Relaxed crystal structures

Na4Ru(NO2)6·H2O (C2/c), relaxed in r2SCAN:
{"group": "C2/c", "cell": {"a": 7.889, "b": 12.768, "c": 12.169, "beta": 94.68}, "sites": [["Na", "8f", 0.1523, 0.1266, 0.3781], ["Na", "8f", 0.2423, 0.4157, 0.3044], ["Ru", "4c", 0.25, 0.25, 0], ["N", "8f", 0.0227, 0.3253, 0.0173], ["N", "8f", 0.1119, 0.1261, 0.9332], ["N", "8f", 0.2337, 0.1909, 0.1562], ["H", "8f", 0.0081, 0.4392, 0.6868], ["O", "4e", 0, 0.5148, 0.25], ["O", "8f", 0.0428, 0.1169, 0.5542], ["O", "8f", 0.0467, 0.3845, 0.5542], ["O", "8f", 0.0558, 0.3082, 0.3993], ["O", "8f", 0.1552, 0.1069, 0.171], ["O", "8f", 0.1783, 0.0591, 0.8757], ["O", "8f", 0.2053, 0.2629, 0.7599]]}

NaAgSc2O4 (P-3m1), relaxed in r2SCAN:
{"group": "P-3m1", "cell": {"a": 3.179, "c": 11.602}, "sites": [["Ag", "1a", 0, 0, 0], ["Na", "1b", 0, 0, 0.5], ["Sc", "2d", "1/3", "2/3", 0.2677], ["O", "2c", 0, 0, 0.1791], ["O", "2d", "1/3", "2/3", 0.6372]]}

NaAgSc2O4 (P-3m1), relaxed in HSE06:
{"group": "P-3m1", "cell": {"a": 3.184, "c": 11.607}, "sites": [["Ag", "1a", 0, 0, 0], ["Na", "1b", 0, 0, 0.5], ["Sc", "2d", "1/3", "2/3", 0.267], ["O", "2c", 0, 0, 0.1789], ["O", "2d", "1/3", "2/3", 0.6387]]}

NaAgSc2O4 (P63/mmc), relaxed in r2SCAN:
{"group": "P6_3/mmc", "cell": {"a": 3.179, "c": 23.203}, "sites": [["Na", "2a", 0, 0, 0], ["Ag", "2b", 0, 0, 0.25], ["Sc", "4f", "1/3", "2/3", 0.1162], ["O", "4e", 0, 0, 0.1605], ["O", "4f", "1/3", "2/3", 0.5686]]}

NaAgSc2O4 (R-3m), relaxed in r2SCAN:
{"group": "R-3m", "cell": {"a": 3.168, "c": 33.378}, "sites": [["Na", "3a", 0, 0, 0], ["Ag", "3b", 0, 0, 0.5], ["Sc", "6c", 0, 0, 0.2525], ["O", "6c", 0, 0, 0.381], ["O", "6c", 0, 0, 0.1124]]}
